Relaxed structures: CaMgPH

Biaxial strain was applied to CaMgPH in the (0001) plane. Positive strain is tensile. Indices refer to the conventional cell of the ordered crystal (R-3m). The atoms and the rest of the lattice relaxed, so that the only stress is the imposed one.

CaMgPH (R-3m), relaxed in HSE06 (VASP):
{"group": "R-3m", "cell": {"a": 4.196, "c": 29.18}, "sites": [["Ca", "3a", 0, 0, 0], ["Ca", "3b", 0, 0, 0.5], ["H", "6c", 0, 0, 0.1834], ["Mg", "6c", 0, 0, 0.2485], ["P", "6c", 0, 0, 0.395]]}

CaMgPH (R-3m), relaxed in TPSS (VASP):
{"group": "R-3m", "cell": {"a": 4.207, "c": 29.136}, "sites": [["Ca", "3a", 0, 0, 0], ["Ca", "3b", 0, 0, 0.5], ["H", "6c", 0, 0, 0.1828], ["Mg", "6c", 0, 0, 0.2479], ["P", "6c", 0, 0, 0.395]]}

CaMgPH (R-3m), -1% biaxial strain in the (0001) plane, relaxed in HSE06 (VASP):
{"group": "R-3m", "cell": {"a": 4.154, "c": 29.372}, "sites": [["Ca", "3a", 0, 0, 0], ["Ca", "3b", 0, 0, 0.5], ["H", "6c", 0, 0, 0.1836], ["Mg", "6c", 0, 0, 0.2483], ["P", "6c", 0, 0, 0.3949]]}

CaMgPH (R-3m), -1% biaxial strain in the (0001) plane, relaxed in PBEsol (VASP):
{"group": "R-3m", "cell": {"a": 4.139, "c": 28.905}, "sites": [["Ca", "3a", 0, 0, 0], ["Ca", "3b", 0, 0, 0.5], ["H", "6c", 0, 0, 0.182], ["Mg", "6c", 0, 0, 0.2478], ["P", "6c", 0, 0, 0.3944]]}

CaMgPH (R-3m), -1% biaxial strain in the (0001) plane, relaxed in r2SCAN (VASP):
{"group": "R-3m", "cell": {"a": 4.152, "c": 29.408}, "sites": [["Ca", "3a", 0, 0, 0], ["Ca", "3b", 0, 0, 0.5], ["H", "6c", 0, 0, 0.1838], ["Mg", "6c", 0, 0, 0.2482], ["P", "6c", 0, 0, 0.395]]}

CaMgPH (R-3m), -1% biaxial strain in the (0001) plane, relaxed in TPSS (VASP):
{"group": "R-3m", "cell": {"a": 4.165, "c": 29.329}, "sites": [["Ca", "3a", 0, 0, 0], ["Ca", "3b", 0, 0, 0.5], ["H", "6c", 0, 0, 0.1829], ["Mg", "6c", 0, 0, 0.2477], ["P", "6c", 0, 0, 0.3949]]}

CaMgPH (R-3m), +1% biaxial strain in the (0001) plane, relaxed in HSE06 (VASP):
{"group": "R-3m", "cell": {"a": 4.238, "c": 28.993}, "sites": [["Ca", "3a", 0, 0, 0], ["Ca", "3b", 0, 0, 0.5], ["H", "6c", 0, 0, 0.1833], ["Mg", "6c", 0, 0, 0.2487], ["P", "6c", 0, 0, 0.3951]]}

CaMgPH (R-3m), +1% biaxial strain in the (0001) plane, relaxed in PBEsol (VASP):
{"group": "R-3m", "cell": {"a": 4.223, "c": 28.507}, "sites": [["Ca", "3a", 0, 0, 0], ["Ca", "3b", 0, 0, 0.5], ["H", "6c", 0, 0, 0.1816], ["Mg", "6c", 0, 0, 0.2483], ["P", "6c", 0, 0, 0.3945]]}

CaMgPH (R-3m), +1% biaxial strain in the (0001) plane, relaxed in r2SCAN (VASP):
{"group": "R-3m", "cell": {"a": 4.236, "c": 29.04}, "sites": [["Ca", "3a", 0, 0, 0], ["Ca", "3b", 0, 0, 0.5], ["H", "6c", 0, 0, 0.1835], ["Mg", "6c", 0, 0, 0.2486], ["P", "6c", 0, 0, 0.3951]]}

CaMgPH (R-3m), +1% biaxial strain in the (0001) plane, relaxed in TPSS (VASP):
{"group": "R-3m", "cell": {"a": 4.249, "c": 28.951}, "sites": [["Ca", "3a", 0, 0, 0], ["Ca", "3b", 0, 0, 0.5], ["H", "6c", 0, 0, 0.1827], ["Mg", "6c", 0, 0, 0.2482], ["P", "6c", 0, 0, 0.395]]}

CaMgPH (R-3m), +2% biaxial strain in the (0001) plane, relaxed in HSE06 (VASP):
{"group": "R-3m", "cell": {"a": 4.28, "c": 28.81}, "sites": [["Ca", "3a", 0, 0, 0], ["Ca", "3b", 0, 0, 0.5], ["H", "6c", 0, 0, 0.1831], ["Mg", "6c", 0, 0, 0.2489], ["P", "6c", 0, 0, 0.3951]]}

CaMgPH (R-3m), +2% biaxial strain in the (0001) plane, relaxed in PBEsol (VASP):
{"group": "R-3m", "cell": {"a": 4.265, "c": 28.314}, "sites": [["Ca", "3a", 0, 0, 0], ["Ca", "3b", 0, 0, 0.5], ["H", "6c", 0, 0, 0.1814], ["Mg", "6c", 0, 0, 0.2486], ["P", "6c", 0, 0, 0.3944]]}

CaMgPH (R-3m), +2% biaxial strain in the (0001) plane, relaxed in r2SCAN (VASP):
{"group": "R-3m", "cell": {"a": 4.278, "c": 28.859}, "sites": [["Ca", "3a", 0, 0, 0], ["Ca", "3b", 0, 0, 0.5], ["H", "6c", 0, 0, 0.1833], ["Mg", "6c", 0, 0, 0.2488], ["P", "6c", 0, 0, 0.3951]]}

CaMgPH (R-3m), +2% biaxial strain in the (0001) plane, relaxed in TPSS (VASP):
{"group": "R-3m", "cell": {"a": 4.291, "c": 28.77}, "sites": [["Ca", "3a", 0, 0, 0], ["Ca", "3b", 0, 0, 0.5], ["H", "6c", 0, 0, 0.1825], ["Mg", "6c", 0, 0, 0.2484], ["P", "6c", 0, 0, 0.3949]]}

CaMgPH (R-3m), +2% biaxial strain in the (0001) plane, other dimensions held, relaxed in HSE06 (VASP):
{"group": "R-3m", "cell": {"a": 4.28, "c": 29.18}, "sites": [["Ca", "3a", 0, 0, 0], ["Ca", "3b", 0, 0, 0.5], ["H", "6c", 0, 0, 0.1837], ["Mg", "6c", 0, 0, 0.2489], ["P", "6c", 0, 0, 0.3952]]}

CaMgPH (R-3m), +2% biaxial strain in the (0001) plane, other dimensions held, relaxed in PBEsol (VASP):
{"group": "R-3m", "cell": {"a": 4.265, "c": 28.701}, "sites": [["Ca", "3a", 0, 0, 0], ["Ca", "3b", 0, 0, 0.5], ["H", "6c", 0, 0, 0.1821], ["Mg", "6c", 0, 0, 0.2487], ["P", "6c", 0, 0, 0.3946]]}

CaMgPH (R-3m), +2% biaxial strain in the (0001) plane, other dimensions held, relaxed in r2SCAN (VASP):
{"group": "R-3m", "cell": {"a": 4.278, "c": 29.221}, "sites": [["Ca", "3a", 0, 0, 0], ["Ca", "3b", 0, 0, 0.5], ["H", "6c", 0, 0, 0.1839], ["Mg", "6c", 0, 0, 0.2488], ["P", "6c", 0, 0, 0.3952]]}

CaMgPH (R-3m), +2% biaxial strain in the (0001) plane, other dimensions held, relaxed in TPSS (VASP):
{"group": "R-3m", "cell": {"a": 4.291, "c": 29.136}, "sites": [["Ca", "3a", 0, 0, 0], ["Ca", "3b", 0, 0, 0.5], ["H", "6c", 0, 0, 0.183], ["Mg", "6c", 0, 0, 0.2484], ["P", "6c", 0, 0, 0.3951]]}
